Relaxed structures from a DFT study of these cases:
- HfCl4 adsorbed on a full inhibitor layer of methanesulfonic acid (bound by MeSO3H → CH3SO3* + ½ H2; 5.7 per nm²) on bare Ru(0001)
- the reaction [CH3O3S]* + HfCl4 → Cl* + [CH3O3S]HfCl3* at a full inhibitor layer of methanesulfonic acid (bound by MeSO3H → CH3SO3* + ½ H2; 5.7 per nm²) on bare Ru(0001)
- the reaction HfCl4 → HfCl3* + Cl* at a full inhibitor layer of methanesulfonic acid (bound by MeSO3H → CH3SO3* + ½ H2; 5.7 per nm²) on bare Ru(0001)
- HfCl4 adsorbed on a full inhibitor layer of methanesulfonic acid (bound by MeSO3H → CH3SO3* + ½ H2; 5.7 per nm²), less one molecule per cell, on bare Ru(0001)
- the reaction [CH3O3S]* + HfCl4 → Cl* + [CH3O3S]HfCl3* at a full inhibitor layer of methanesulfonic acid (bound by MeSO3H → CH3SO3* + ½ H2; 5.7 per nm²), less one molecule per cell, on bare Ru(0001)
- the reaction HfCl4 → HfCl3* + Cl* at a full inhibitor layer of methanesulfonic acid (bound by MeSO3H → CH3SO3* + ½ H2; 5.7 per nm²), less one molecule per cell, on bare Ru(0001)

They can include metastable forms and reference structures, such as a clean host or a free molecule. Learned potentials proposed many of the starting structures, and made any amorphous part.

A slab (C9Cl4H27HfO27Ru100S9), relaxed in r2SCAN+rVV10 with the first 50 atoms held:
177
Lattice="13.485 0 0 -6.7425 11.6784 0 0 0 30" pbc="T T F"
Ru 0 1.557 6
Ru 2.697 1.557 6
Ru 5.394 1.557 6
Ru 8.091 1.557 6
Ru 10.788 1.557 6
Ru -1.349 3.893 6
Ru 1.348 3.893 6
Ru 4.045 3.893 6
Ru 6.742 3.893 6
Ru 9.439 3.893 6
Ru -2.697 6.229 6
Ru 0 6.229 6
Ru 2.697 6.229 6
Ru 5.394 6.229 6
Ru 8.091 6.229 6
Ru -4.046 8.564 6
Ru -1.349 8.564 6
Ru 1.348 8.564 6
Ru 4.045 8.564 6
Ru 6.742 8.564 6
Ru -5.394 10.9 6
Ru -2.697 10.9 6
Ru 0 10.9 6
Ru 2.697 10.9 6
Ru 5.394 10.9 6
Ru 1.348 0.779 8.126
Ru 4.045 0.779 8.126
Ru 6.742 0.779 8.126
Ru 9.439 0.779 8.126
Ru 12.136 0.779 8.126
Ru 0 3.114 8.126
Ru 2.697 3.114 8.126
Ru 5.394 3.114 8.126
Ru 8.091 3.114 8.126
Ru 10.788 3.114 8.126
Ru -1.349 5.45 8.126
Ru 1.348 5.45 8.126
Ru 4.045 5.45 8.126
Ru 6.742 5.45 8.126
Ru 9.439 5.45 8.126
Ru -2.697 7.786 8.126
Ru 0 7.786 8.126
Ru 2.697 7.786 8.126
Ru 5.394 7.786 8.126
Ru 8.091 7.786 8.126
Ru -4.046 10.121 8.126
Ru -1.349 10.121 8.126
Ru 1.348 10.121 8.126
Ru 4.045 10.121 8.126
Ru 6.742 10.121 8.126
Ru 1.352 3.889 10.247
Ru 9.446 3.894 10.239
Ru 8.09 6.228 10.248
Ru 4.044 8.562 10.249
Ru 5.391 10.901 10.242
Ru 8.091 1.546 10.258
Ru 0.007 1.554 10.259
Ru 2.705 1.551 10.263
Ru 5.396 1.551 10.271
Ru 10.785 1.553 10.258
Ru -1.346 3.894 10.255
Ru 4.047 3.891 10.255
Ru 6.741 3.894 10.25
Ru -2.693 6.236 10.255
Ru -0.002 6.232 10.257
Ru 2.699 6.228 10.255
Ru 5.394 6.228 10.253
Ru -4.039 8.564 10.264
Ru -1.351 8.575 10.277
Ru 1.345 8.571 10.27
Ru 6.741 8.562 10.251
Ru -5.388 10.904 10.258
Ru -2.684 10.897 10.278
Ru -0.007 10.892 10.287
Ru 2.687 10.898 10.261
Ru 8.11 3.12 12.249
Ru 1.354 0.779 12.298
Ru 4.062 0.769 12.312
Ru 6.745 0.777 12.315
Ru 9.445 0.777 12.296
Ru 12.149 0.773 12.279
Ru 0.005 3.121 12.28
Ru 2.703 3.122 12.281
Ru 5.401 3.121 12.287
Ru 10.787 3.108 12.279
Ru -1.348 5.446 12.284
Ru 1.349 5.437 12.27
Ru 4.047 5.44 12.286
Ru 9.432 5.444 12.265
Ru 6.752 5.456 12.282
Ru -2.696 7.791 12.308
Ru -0.002 7.789 12.301
Ru 2.7 7.782 12.287
Ru 5.385 7.791 12.281
Ru 8.086 7.782 12.281
Ru -4.045 10.117 12.295
Ru -1.352 10.116 12.346
Ru 1.338 10.119 12.324
Ru 4.053 10.113 12.268
Ru 6.732 10.127 12.263
O 12.218 0.914 14.448
O 2.729 3.017 14.424
O -0.135 3.093 14.445
O 8.068 3.12 14.352
O -1.514 5.471 14.445
O 1.345 5.532 14.393
O 9.509 5.476 14.392
O 5.324 7.654 14.45
O 8.02 7.939 14.449
O -4.237 10.038 14.438
O 3.975 10.143 14.39
O 6.797 10.076 14.375
O 9.523 0.616 14.486
O 1.493 0.895 14.496
O 3.94 0.875 14.496
O 6.811 1.02 14.532
O 10.895 2.984 14.451
O 5.595 3.122 14.476
O 4.2 5.471 14.459
O 6.654 5.589 14.46
O -2.726 7.59 14.487
O 0.136 7.676 14.461
O 2.576 7.658 14.461
O 1.516 10.21 14.548
S -1.33 2.331 14.847
S -2.753 6.164 14.849
S 1.349 6.937 14.85
S 8.006 9.362 14.842
S 2.721 1.613 14.878
S 6.852 2.455 14.852
S 5.392 6.24 14.855
S 2.789 10.872 14.877
O -1.42 9.96 14.971
S -1.691 10.109 16.369
H 5.57 0.621 16.541
C 2.728 1.716 16.632
C -1.324 2.33 16.609
C 7.031 2.711 16.594
C -2.821 6.047 16.59
C 5.392 6.252 16.617
C 1.356 6.825 16.594
C 7.837 9.391 16.586
C 3.006 10.833 16.622
H 0.299 11.306 16.636
H 7.318 3.757 16.689
H 10.517 4.998 16.838
H 6.853 8.971 16.789
O -3.03 10.363 16.83
H 4.026 11.164 16.809
H -0.533 1.659 16.939
H 11.19 1.977 16.948
H 1.815 2.225 16.934
H 3.592 2.316 16.913
H 0.459 6.288 16.894
H 2.239 6.258 16.881
H -3.654 6.647 16.948
H 4.591 6.911 16.948
H -5.6 10.429 16.905
H 2.804 0.708 17.036
H 7.832 2.07 16.957
H -1.138 3.347 16.951
H 5.222 5.234 16.961
H -1.891 6.425 17.003
H 6.359 6.619 16.954
H 1.362 7.823 17.025
H 2.869 9.808 16.96
C -0.718 11.426 16.992
H 6.104 2.512 17.122
H -4.846 8.829 17.056
H 2.285 11.48 17.114
O -1.155 8.885 17.169
H -0.783 11.456 18.079
Cl -3.474 7.991 19.248
Hf -1.137 8.587 19.177
Cl 1.204 9.283 19.167
Cl -0.508 6.371 19.704
Cl -1.572 10.346 20.68

A slab (C9Cl4H27HfO27Ru100S9), relaxed in r2SCAN+rVV10 with the first 50 atoms held:
177
Lattice="13.485 0 0 -6.7425 11.6784 0 0 0 30" pbc="T T F"
Ru 0 1.557 6
Ru 2.697 1.557 6
Ru 5.394 1.557 6
Ru 8.091 1.557 6
Ru 10.788 1.557 6
Ru -1.349 3.893 6
Ru 1.348 3.893 6
Ru 4.045 3.893 6
Ru 6.742 3.893 6
Ru 9.439 3.893 6
Ru -2.697 6.229 6
Ru 0 6.229 6
Ru 2.697 6.229 6
Ru 5.394 6.229 6
Ru 8.091 6.229 6
Ru -4.046 8.564 6
Ru -1.349 8.564 6
Ru 1.348 8.564 6
Ru 4.045 8.564 6
Ru 6.742 8.564 6
Ru -5.394 10.9 6
Ru -2.697 10.9 6
Ru 0 10.9 6
Ru 2.697 10.9 6
Ru 5.394 10.9 6
Ru 1.348 0.779 8.126
Ru 4.045 0.779 8.126
Ru 6.742 0.779 8.126
Ru 9.439 0.779 8.126
Ru 12.136 0.779 8.126
Ru 0 3.114 8.126
Ru 2.697 3.114 8.126
Ru 5.394 3.114 8.126
Ru 8.091 3.114 8.126
Ru 10.788 3.114 8.126
Ru -1.349 5.45 8.126
Ru 1.348 5.45 8.126
Ru 4.045 5.45 8.126
Ru 6.742 5.45 8.126
Ru 9.439 5.45 8.126
Ru -2.697 7.786 8.126
Ru 0 7.786 8.126
Ru 2.697 7.786 8.126
Ru 5.394 7.786 8.126
Ru 8.091 7.786 8.126
Ru -4.046 10.121 8.126
Ru -1.349 10.121 8.126
Ru 1.348 10.121 8.126
Ru 4.045 10.121 8.126
Ru 6.742 10.121 8.126
Ru -2.689 10.899 10.25
Ru -0.003 10.893 10.249
Ru 0.004 1.554 10.261
Ru 2.699 1.554 10.258
Ru 5.394 1.557 10.258
Ru 8.096 1.554 10.258
Ru 10.786 1.555 10.262
Ru -1.347 3.895 10.261
Ru 1.351 3.89 10.253
Ru 4.046 3.892 10.258
Ru 6.745 3.894 10.26
Ru 9.442 3.895 10.253
Ru -2.695 6.23 10.258
Ru -0.004 6.226 10.259
Ru 2.699 6.226 10.261
Ru 5.395 6.229 10.259
Ru 8.093 6.228 10.259
Ru -4.044 8.562 10.259
Ru -1.351 8.57 10.251
Ru 1.351 8.564 10.259
Ru 4.047 8.564 10.26
Ru 6.741 8.563 10.263
Ru -5.393 10.904 10.259
Ru 2.696 10.899 10.259
Ru 5.393 10.898 10.255
Ru 1.352 0.778 12.298
Ru 4.061 0.762 12.29
Ru 6.735 0.764 12.282
Ru 9.442 0.775 12.299
Ru 12.146 0.772 12.287
Ru 0.003 3.121 12.287
Ru 2.701 3.121 12.287
Ru 5.399 3.113 12.292
Ru 8.103 3.115 12.283
Ru 10.782 3.109 12.287
Ru -1.348 5.449 12.298
Ru 1.347 5.44 12.283
Ru 4.046 5.438 12.291
Ru 9.434 5.447 12.288
Ru 6.754 5.452 12.292
Ru -2.687 7.803 12.291
Ru -0.006 7.8 12.286
Ru 2.698 7.782 12.293
Ru 5.388 7.791 12.295
Ru 8.092 7.786 12.294
Ru -4.025 10.119 12.284
Ru -1.346 10.121 12.27
Ru 1.329 10.117 12.289
Ru 4.053 10.114 12.292
Ru 6.739 10.126 12.289
O 3.939 0.835 14.439
O 6.744 0.902 14.424
O 12.195 0.914 14.45
O 2.736 2.988 14.433
O 8.01 3.02 14.42
O 9.533 5.544 14.439
O 1.313 5.568 14.424
O -2.682 7.661 14.444
O 0.113 7.726 14.437
O -4.137 10.052 14.429
O 6.88 10.091 14.436
O 1.445 10.186 14.437
O 9.455 0.603 14.492
O 1.494 0.878 14.482
O 5.562 3.041 14.475
O 10.884 2.993 14.45
O -0.145 3.089 14.451
O -1.503 5.518 14.492
O 4.198 5.465 14.454
O 6.654 5.564 14.458
O 5.342 7.639 14.465
O 2.558 7.677 14.483
O 8.083 7.959 14.486
O 3.913 10.148 14.45
S -1.345 2.332 14.849
S 2.738 1.576 14.865
S 6.788 2.313 14.855
S -2.728 6.249 14.866
S 5.397 6.22 14.861
S 1.314 6.979 14.858
S -5.38 9.385 14.861
S 2.688 10.855 14.869
C 2.794 1.614 16.614
C -1.346 2.33 16.608
C 6.858 2.269 16.602
C 5.392 6.206 16.619
C -2.794 6.291 16.617
C 1.248 6.929 16.608
C -5.363 9.469 16.613
C 2.656 10.781 16.621
H -0.531 1.692 16.943
H 7.827 1.856 16.874
H 11.179 1.944 16.942
H 3.648 2.218 16.91
H -1.201 3.355 16.944
H 5.232 5.181 16.949
H 0.38 6.332 16.879
H -3.742 6.744 16.898
H 2.752 9.736 16.907
H -5.462 10.518 16.884
H 2.925 0.598 16.98
H 6.059 1.623 16.958
H 1.873 2.07 16.97
H 6.755 3.282 16.981
H -2.74 5.27 16.988
H 2.156 6.452 16.97
H 6.356 6.579 16.96
H -1.974 6.906 16.982
H 4.585 6.852 16.957
H 1.14 7.943 16.99
H 7.274 8.902 16.991
H -4.414 9.079 16.977
H 1.697 11.167 16.964
H 3.496 11.355 17.006
Cl -1.418 10.624 17.067
O 4.751 2.516 18.994
Cl -2.995 8.557 19.319
Cl 0.804 9.254 19.327
Hf -1.345 10.273 19.474
O 3.932 0.276 19.662
O 6.244 0.659 19.661
S 4.939 1.371 19.838
C 4.851 1.9 21.511
H 3.871 2.348 21.661
H 5.635 2.64 21.66
Cl -1.336 10.145 21.878
H 4.995 1.031 22.15

A slab (C9H27O27Ru100S9), relaxed in r2SCAN+rVV10 with the first 50 atoms held:
172
Lattice="13.485 0 0 -6.7425 11.6784 0 0 0 25" pbc="T T F"
Ru 0 1.557 6
Ru 2.697 1.557 6
Ru 5.394 1.557 6
Ru 8.091 1.557 6
Ru 10.788 1.557 6
Ru -1.349 3.893 6
Ru 1.348 3.893 6
Ru 4.045 3.893 6
Ru 6.742 3.893 6
Ru 9.439 3.893 6
Ru -2.697 6.229 6
Ru 0 6.229 6
Ru 2.697 6.229 6
Ru 5.394 6.229 6
Ru 8.091 6.229 6
Ru -4.046 8.564 6
Ru -1.349 8.564 6
Ru 1.348 8.564 6
Ru 4.045 8.564 6
Ru 6.742 8.564 6
Ru -5.394 10.9 6
Ru -2.697 10.9 6
Ru 0 10.9 6
Ru 2.697 10.9 6
Ru 5.394 10.9 6
Ru 1.348 0.779 8.126
Ru 4.045 0.779 8.126
Ru 6.742 0.779 8.126
Ru 9.439 0.779 8.126
Ru 12.136 0.779 8.126
Ru 0 3.114 8.126
Ru 2.697 3.114 8.126
Ru 5.394 3.114 8.126
Ru 8.091 3.114 8.126
Ru 10.788 3.114 8.126
Ru -1.349 5.45 8.126
Ru 1.348 5.45 8.126
Ru 4.045 5.45 8.126
Ru 6.742 5.45 8.126
Ru 9.439 5.45 8.126
Ru -2.697 7.786 8.126
Ru 0 7.786 8.126
Ru 2.697 7.786 8.126
Ru 5.394 7.786 8.126
Ru 8.091 7.786 8.126
Ru -4.046 10.121 8.126
Ru -1.349 10.121 8.126
Ru 1.348 10.121 8.126
Ru 4.045 10.121 8.126
Ru 6.742 10.121 8.126
Ru 1.353 3.887 10.248
Ru 9.445 3.897 10.244
Ru 4.046 8.563 10.25
Ru 5.389 10.901 10.242
Ru 8.093 1.548 10.259
Ru 0.004 1.555 10.256
Ru 2.704 1.553 10.261
Ru 5.396 1.552 10.267
Ru 10.784 1.555 10.258
Ru -1.346 3.895 10.257
Ru 4.046 3.891 10.256
Ru 6.742 3.895 10.251
Ru -2.694 6.232 10.258
Ru -0.003 6.226 10.256
Ru 2.701 6.226 10.254
Ru 5.395 6.227 10.253
Ru 8.093 6.227 10.253
Ru -4.042 8.564 10.257
Ru -1.349 8.58 10.275
Ru 1.348 8.57 10.263
Ru 6.741 8.561 10.25
Ru -5.391 10.905 10.253
Ru -2.68 10.894 10.279
Ru -0.011 10.891 10.288
Ru 2.689 10.899 10.261
Ru 1.349 0.78 12.29
Ru 4.059 0.772 12.301
Ru 6.746 0.78 12.305
Ru 9.445 0.778 12.3
Ru 12.146 0.773 12.279
Ru 0.004 3.122 12.281
Ru 2.703 3.12 12.289
Ru 5.399 3.121 12.288
Ru 8.109 3.123 12.255
Ru 10.784 3.111 12.28
Ru -1.347 5.445 12.295
Ru 1.353 5.432 12.267
Ru 4.048 5.438 12.285
Ru 9.434 5.447 12.285
Ru 6.754 5.455 12.283
Ru -2.697 7.791 12.287
Ru 0.006 7.781 12.282
Ru 2.704 7.78 12.285
Ru 5.386 7.79 12.28
Ru 8.087 7.784 12.283
Ru -4.051 10.12 12.283
Ru 1.342 10.117 12.31
Ru 4.052 10.113 12.272
Ru 6.728 10.127 12.26
Ru -1.352 10.111 12.394
O 10.883 2.99 14.449
O 8.06 3.123 14.365
O 1.367 5.512 14.392
O -2.711 7.638 14.417
O 0.152 7.646 14.404
O -4.253 10.075 14.411
O 3.968 10.139 14.409
O 6.78 10.078 14.376
O 9.509 0.603 14.525
O 1.475 0.889 14.483
O 3.928 0.858 14.463
O 12.207 0.917 14.454
O 6.813 1.012 14.496
O 2.721 3.004 14.464
O -0.145 3.098 14.456
O 5.588 3.111 14.491
O -1.509 5.506 14.497
O 4.206 5.464 14.463
O 9.525 5.519 14.45
O 6.662 5.588 14.466
O 2.586 7.65 14.473
O 5.327 7.652 14.457
O 8.031 7.957 14.47
O 1.501 10.192 14.501
O -1.38 10.054 14.663
S -1.343 2.335 14.841
S 6.848 2.438 14.844
S 5.397 6.236 14.85
S 1.354 6.922 14.833
S 8.006 9.387 14.83
S 2.713 1.587 14.864
S -2.738 6.236 14.861
S 2.763 10.85 14.869
S -1.482 9.872 16.123
H 5.265 0.496 16.461
H 0.162 11.506 16.51
C 2.743 1.579 16.624
C 12.131 2.336 16.604
C 7.029 2.63 16.591
C 5.395 6.245 16.613
C -2.781 6.325 16.613
C 1.339 6.8 16.584
C 7.86 9.458 16.579
O -2.842 9.798 16.644
C 2.896 10.745 16.624
H 7.212 3.693 16.739
O -0.627 8.825 16.67
H 6.896 9.01 16.812
C -0.861 11.366 16.837
H 2.864 0.542 16.944
H -0.531 1.711 16.944
H 11.175 1.932 16.93
H 7.901 2.056 16.898
H 3.589 2.186 16.941
H -1.229 3.364 16.938
H 2.222 6.224 16.855
H 0.43 6.269 16.858
H 6.339 6.669 16.946
H -3.735 6.774 16.882
H 4.555 6.854 16.941
H -1.963 6.98 16.923
H 2.843 9.69 16.883
H -5.615 10.51 16.857
H 3.866 11.157 16.895
H 1.814 2.019 16.979
H 5.285 5.217 16.953
H -2.702 5.315 17.009
H 1.312 7.799 17.005
H -4.777 8.952 17.028
H 6.139 2.297 17.114
H 2.082 11.291 17.092
H -0.938 11.262 17.919

A slab (C9Cl4H27HfO27Ru100S9), relaxed in r2SCAN+rVV10 with the first 50 atoms held:
177
Lattice="13.485 0 0 -6.7425 11.6784 0 0 0 30" pbc="T T F"
Ru 0 1.557 6
Ru 2.697 1.557 6
Ru 5.394 1.557 6
Ru 8.091 1.557 6
Ru 10.788 1.557 6
Ru -1.349 3.893 6
Ru 1.348 3.893 6
Ru 4.045 3.893 6
Ru 6.742 3.893 6
Ru 9.439 3.893 6
Ru -2.697 6.229 6
Ru 0 6.229 6
Ru 2.697 6.229 6
Ru 5.394 6.229 6
Ru 8.091 6.229 6
Ru -4.046 8.564 6
Ru -1.349 8.564 6
Ru 1.348 8.564 6
Ru 4.045 8.564 6
Ru 6.742 8.564 6
Ru -5.394 10.9 6
Ru -2.697 10.9 6
Ru 0 10.9 6
Ru 2.697 10.9 6
Ru 5.394 10.9 6
Ru 1.348 0.779 8.126
Ru 4.045 0.779 8.126
Ru 6.742 0.779 8.126
Ru 9.439 0.779 8.126
Ru 12.136 0.779 8.126
Ru 0 3.114 8.126
Ru 2.697 3.114 8.126
Ru 5.394 3.114 8.126
Ru 8.091 3.114 8.126
Ru 10.788 3.114 8.126
Ru -1.349 5.45 8.126
Ru 1.348 5.45 8.126
Ru 4.045 5.45 8.126
Ru 6.742 5.45 8.126
Ru 9.439 5.45 8.126
Ru -2.697 7.786 8.126
Ru 0 7.786 8.126
Ru 2.697 7.786 8.126
Ru 5.394 7.786 8.126
Ru 8.091 7.786 8.126
Ru -4.046 10.121 8.126
Ru -1.349 10.121 8.126
Ru 1.348 10.121 8.126
Ru 4.045 10.121 8.126
Ru 6.742 10.121 8.126
Ru 0.007 1.551 10.239
Ru 10.778 1.553 10.245
Ru -1.347 3.899 10.242
Ru 1.355 3.888 10.246
Ru 9.442 3.897 10.25
Ru 5.39 10.898 10.247
Ru 2.705 1.554 10.262
Ru 5.394 1.55 10.271
Ru 8.091 1.551 10.265
Ru 4.045 3.891 10.257
Ru 6.744 3.895 10.256
Ru -2.697 6.23 10.26
Ru -0.003 6.227 10.256
Ru 2.7 6.226 10.253
Ru 5.395 6.228 10.256
Ru 8.094 6.226 10.259
Ru -4.041 8.565 10.261
Ru -1.35 8.581 10.279
Ru 1.348 8.57 10.261
Ru 4.047 8.565 10.254
Ru 6.741 8.562 10.255
Ru -5.391 10.9 10.256
Ru -2.68 10.895 10.286
Ru -0.012 10.892 10.289
Ru 2.694 10.899 10.262
Ru 1.338 0.779 12.285
Ru 4.048 0.778 12.311
Ru 6.744 0.78 12.31
Ru 9.449 0.784 12.304
Ru 12.141 0.804 12.262
Ru -0.023 3.101 12.259
Ru 2.691 3.122 12.291
Ru 5.397 3.119 12.286
Ru 8.115 3.12 12.269
Ru 10.814 3.097 12.266
Ru -1.344 5.436 12.293
Ru 1.347 5.426 12.268
Ru 4.046 5.438 12.285
Ru 9.438 5.438 12.296
Ru 6.755 5.455 12.289
Ru -2.694 7.781 12.288
Ru 0.006 7.78 12.283
Ru 2.702 7.782 12.283
Ru 5.387 7.792 12.285
Ru 8.091 7.785 12.288
Ru -4.049 10.12 12.289
Ru 1.351 10.122 12.301
Ru 4.058 10.121 12.287
Ru 6.729 10.133 12.271
Ru -1.347 10.112 12.398
Cl -1.324 2.331 14.217
O 8.051 3.115 14.393
O 1.365 5.505 14.39
O -2.676 7.588 14.404
O 0.145 7.632 14.411
O -4.242 10.087 14.427
O 6.79 10.083 14.396
O 1.514 10.231 14.445
O 3.98 10.17 14.448
O 9.552 0.635 14.524
O 1.387 0.917 14.467
O 3.847 0.881 14.485
O 6.798 1.009 14.51
O 2.638 3.023 14.476
O 5.573 3.109 14.461
O -1.495 5.432 14.495
O 4.201 5.467 14.458
O 9.548 5.477 14.485
O 6.656 5.587 14.474
O 2.581 7.651 14.46
O 5.328 7.653 14.46
O 8.046 7.963 14.468
O -1.337 10.057 14.665
S 1.356 6.917 14.828
S 8.019 9.389 14.842
S 2.625 1.605 14.874
S 6.824 2.438 14.854
S -2.705 6.191 14.871
S 5.391 6.236 14.855
S 2.763 10.882 14.881
S -1.412 9.868 16.126
H 5.091 0.505 16.4
C 2.597 1.589 16.634
C 6.925 2.65 16.604
C 5.371 6.243 16.619
C -2.701 6.329 16.621
C 1.37 6.785 16.576
C 7.895 9.439 16.592
O -2.743 9.57 16.637
H 0.026 11.65 16.639
H 7.164 3.703 16.746
O -0.4 8.969 16.68
C 2.743 10.76 16.651
H 2.209 6.137 16.823
H 6.927 9.005 16.836
H 1.626 1.97 16.943
H 0.427 6.316 16.851
H -3.665 6.744 16.908
H 4.561 6.896 16.938
H -1.908 7.032 16.88
H 1.821 10.248 16.928
H 3.619 10.189 16.948
H -5.562 10.484 16.888
C -1.014 11.432 16.853
H 2.749 0.56 16.96
H 7.734 2.033 16.984
H 3.387 2.242 16.999
H 5.199 5.223 16.957
H -2.552 5.337 17.038
H 6.333 6.615 16.965
H 1.436 7.781 17.003
H -4.746 8.908 17.019
H 9.53 0.084 17.07
H 5.979 2.386 17.067
Cl 10.436 2.729 17.198
H -1.189 11.337 17.924
O -0.371 4.079 18.029
Cl 12.726 0.247 18.537
O 2.029 4.286 18.664
Hf 12.037 2.431 18.846
S 0.683 4.225 19.115
H 0.34 6.527 19.278
O 0.33 3.065 19.997
C 0.275 5.699 19.984
H -0.732 5.608 20.388
Cl 10.729 2.695 20.746
H 1.007 5.816 20.781

A slab (C9Cl4H27HfO27Ru100S9), relaxed in r2SCAN+rVV10 with the first 50 atoms held:
177
Lattice="13.485 0 0 -6.7425 11.6784 0 0 0 30" pbc="T T F"
Ru 0 1.557 6
Ru 2.697 1.557 6
Ru 5.394 1.557 6
Ru 8.091 1.557 6
Ru 10.788 1.557 6
Ru -1.349 3.893 6
Ru 1.348 3.893 6
Ru 4.045 3.893 6
Ru 6.742 3.893 6
Ru 9.439 3.893 6
Ru -2.697 6.229 6
Ru 0 6.229 6
Ru 2.697 6.229 6
Ru 5.394 6.229 6
Ru 8.091 6.229 6
Ru -4.046 8.564 6
Ru -1.349 8.564 6
Ru 1.348 8.564 6
Ru 4.045 8.564 6
Ru 6.742 8.564 6
Ru -5.394 10.9 6
Ru -2.697 10.9 6
Ru 0 10.9 6
Ru 2.697 10.9 6
Ru 5.394 10.9 6
Ru 1.348 0.779 8.126
Ru 4.045 0.779 8.126
Ru 6.742 0.779 8.126
Ru 9.439 0.779 8.126
Ru 12.136 0.779 8.126
Ru 0 3.114 8.126
Ru 2.697 3.114 8.126
Ru 5.394 3.114 8.126
Ru 8.091 3.114 8.126
Ru 10.788 3.114 8.126
Ru -1.349 5.45 8.126
Ru 1.348 5.45 8.126
Ru 4.045 5.45 8.126
Ru 6.742 5.45 8.126
Ru 9.439 5.45 8.126
Ru -2.697 7.786 8.126
Ru 0 7.786 8.126
Ru 2.697 7.786 8.126
Ru 5.394 7.786 8.126
Ru 8.091 7.786 8.126
Ru -4.046 10.121 8.126
Ru -1.349 10.121 8.126
Ru 1.348 10.121 8.126
Ru 4.045 10.121 8.126
Ru 6.742 10.121 8.126
Ru 0.009 1.551 10.247
Ru 10.781 1.554 10.247
Ru -1.347 3.901 10.248
Ru -1.351 8.569 10.25
Ru 2.699 1.556 10.26
Ru 5.393 1.557 10.259
Ru 8.096 1.556 10.263
Ru 1.353 3.891 10.255
Ru 4.045 3.891 10.263
Ru 6.746 3.893 10.265
Ru 9.439 3.895 10.259
Ru -2.696 6.228 10.26
Ru -0.004 6.225 10.262
Ru 2.699 6.226 10.262
Ru 5.395 6.227 10.26
Ru 8.093 6.226 10.263
Ru -4.045 8.561 10.258
Ru 1.352 8.566 10.259
Ru 4.047 8.564 10.26
Ru 6.741 8.563 10.262
Ru -5.393 10.904 10.261
Ru -2.689 10.9 10.251
Ru -0.001 10.893 10.251
Ru 2.697 10.9 10.26
Ru 5.394 10.898 10.253
Ru 1.345 0.779 12.301
Ru 4.055 0.764 12.291
Ru 6.736 0.762 12.281
Ru 9.448 0.783 12.303
Ru 12.143 0.806 12.269
Ru -0.024 3.102 12.27
Ru 2.692 3.12 12.3
Ru 5.398 3.109 12.297
Ru 8.109 3.112 12.298
Ru 10.816 3.096 12.275
Ru -1.347 5.443 12.306
Ru 1.342 5.435 12.289
Ru 4.044 5.437 12.292
Ru 9.437 5.441 12.299
Ru 6.755 5.451 12.295
Ru -2.686 7.797 12.285
Ru -0.005 7.801 12.282
Ru 2.698 7.784 12.293
Ru 5.388 7.792 12.293
Ru 8.093 7.787 12.296
Ru -4.027 10.118 12.284
Ru -1.345 10.119 12.27
Ru 1.339 10.122 12.294
Ru 4.059 10.122 12.293
Ru 6.737 10.133 12.288
Cl -1.324 2.332 14.226
O 3.898 0.831 14.432
O 6.741 0.882 14.415
O 1.306 5.573 14.427
O -2.672 7.643 14.41
O 0.11 7.733 14.421
O -4.152 10.061 14.429
O 6.865 10.096 14.425
O 1.493 10.217 14.437
O 3.96 10.182 14.449
O 9.514 0.634 14.496
O 1.442 0.894 14.495
O 2.696 2.985 14.47
O 5.555 3.021 14.485
O 8.003 3.002 14.453
O -1.508 5.481 14.516
O 4.195 5.463 14.455
O 9.541 5.527 14.46
O 6.65 5.563 14.461
O 5.337 7.64 14.461
O 2.555 7.682 14.478
O 8.076 7.967 14.488
S 2.7 1.566 14.881
S 6.777 2.287 14.868
S -2.721 6.242 14.879
S 5.393 6.222 14.856
S 1.309 6.988 14.857
S -5.395 9.394 14.864
S 2.733 10.886 14.879
C 2.79 1.541 16.634
C 6.817 2.196 16.619
C 5.384 6.217 16.617
C -2.793 6.38 16.623
C 1.223 6.946 16.602
C -5.404 9.491 16.613
C 2.707 10.801 16.63
H 0.369 6.314 16.842
H 3.036 0.524 16.95
H 6.063 1.479 16.942
H 7.802 1.83 16.896
H 3.584 2.229 16.92
H 5.241 5.19 16.946
H -3.773 6.796 16.853
H 4.563 6.849 16.948
H 2.899 9.761 16.89
H -5.585 10.534 16.864
H 1.833 1.877 17.028
H 6.661 3.197 17.017
H -2.684 5.384 17.043
H 2.137 6.495 16.981
H 6.342 6.607 16.956
H -2.01 7.067 16.954
H 1.046 7.953 16.977
H 7.265 8.871 16.978
H -4.425 9.195 16.992
H 1.715 11.093 16.979
H 3.498 11.447 17.007
Cl 10.414 2.735 17.25
O -0.353 10.937 17.818
O -2.674 10.159 17.871
O -0.699 4.415 18.259
O -0.847 8.58 18.255
S -1.309 9.976 18.355
Cl 13.042 0.623 18.629
Hf 11.927 2.613 19.013
O 1.566 4.96 19.127
S 0.198 4.747 19.445
H -0.483 6.993 19.472
C -1.378 10.307 20.11
C -0.488 6.169 20.2
O -0.092 3.556 20.323
H -1.721 11.33 20.254
H -1.505 5.939 20.513
H -0.381 10.185 20.528
H -2.078 9.611 20.571
Cl 10.449 2.445 20.792
H 0.138 6.405 21.06
